Relaxed crystal structures

AlNbTe2 (P-3m1), relaxed in PBEsol:
{"group": "P-3m1", "cell": {"a": 3.601, "c": 8.143}, "sites": [["Nb", "1a", 0, 0, 0], ["Al", "1b", 0, 0, 0.5], ["Te", "2d", "1/3", "2/3", 0.2322]]}

LiScNbAl (F-43m), relaxed in r2SCAN:
{"group": "F-43m", "cell": {"a": 6.553}, "sites": [["Al", "4a", 0, 0, 0], ["Li", "4b", 0.5, 0.5, 0.5], ["Sc", "4c", 0.25, 0.25, 0.25], ["Nb", "4d", 0.75, 0.75, 0.75]]}

NbGaAlGe (I-4m2), relaxed in r2SCAN:
{"group": "I-4m2", "cell": {"a": 3.788, "c": 8.843}, "sites": [["Nb", "2a", 0, 0, 0], ["Ge", "2b", 0, 0, 0.5], ["Ga", "2c", 0, 0.5, 0.25], ["Al", "2d", 0, 0.5, 0.75]]}

NbZnGaAl (Pmmm), relaxed in r2SCAN:
{"group": "Pmmm", "cell": {"a": 3.872, "b": 3.949, "c": 3.987}, "sites": [["Nb", "1a", 0, 0, 0], ["Al", "1f", 0.5, 0.5, 0], ["Ga", "1d", 0.5, 0, 0.5], ["Zn", "1g", 0, 0.5, 0.5]]}

NbZnAlGe (I-4m2), relaxed in PBEsol:
{"group": "I-4m2", "cell": {"a": 3.718, "c": 8.89}, "sites": [["Nb", "2a", 0, 0, 0], ["Ge", "2b", 0, 0, 0.5], ["Zn", "2c", 0, 0.5, 0.25], ["Al", "2d", 0, 0.5, 0.75]]}

NbInAl2 (I4/mmm), relaxed in PBEsol:
{"group": "I4/mmm", "cell": {"a": 3.975, "c": 8.781}, "sites": [["Nb", "2a", 0, 0, 0], ["In", "2b", 0, 0, 0.5], ["Al", "4d", 0, 0.5, 0.25]]}

NbZnGaAl (I-4m2), relaxed in r2SCAN:
{"group": "I-4m2", "cell": {"a": 3.744, "c": 8.939}, "sites": [["Nb", "2a", 0, 0, 0], ["Ga", "2b", 0, 0, 0.5], ["Zn", "2c", 0, 0.5, 0.25], ["Al", "2d", 0, 0.5, 0.75]]}

MgNbAl2 (P4/mmm), relaxed in PBEsol:
{"group": "P4/mmm", "cell": {"a": 4.102, "c": 3.936}, "sites": [["Nb", "1a", 0, 0, 0], ["Mg", "1c", 0.5, 0.5, 0], ["Al", "2e", 0, 0.5, 0.5]]}

NbGaAl (Imm2), relaxed in r2SCAN:
{"group": "Imm2", "cell": {"a": 2.897, "b": 3.623, "c": 9.261}, "sites": [["Nb", "2a", 0, 0, 0], ["Ga", "2a", 0, 0, 0.3253], ["Al", "2a", 0, 0, 0.6745]]}

NbGa2Al (I-4m2), relaxed in r2SCAN:
{"group": "I-4m2", "cell": {"a": 3.796, "c": 8.698}, "sites": [["Nb", "2a", 0, 0, 0], ["Ga", "2b", 0, 0, 0.5], ["Ga", "2c", 0, 0.5, 0.25], ["Al", "2d", 0, 0.5, 0.75]]}

NbCuAlSi (Pmmm), relaxed in r2SCAN:
{"group": "Pmmm", "cell": {"a": 3.698, "b": 4.01, "c": 3.807}, "sites": [["Nb", "1a", 0, 0, 0], ["Al", "1f", 0.5, 0.5, 0], ["Si", "1d", 0.5, 0, 0.5], ["Cu", "1g", 0, 0.5, 0.5]]}
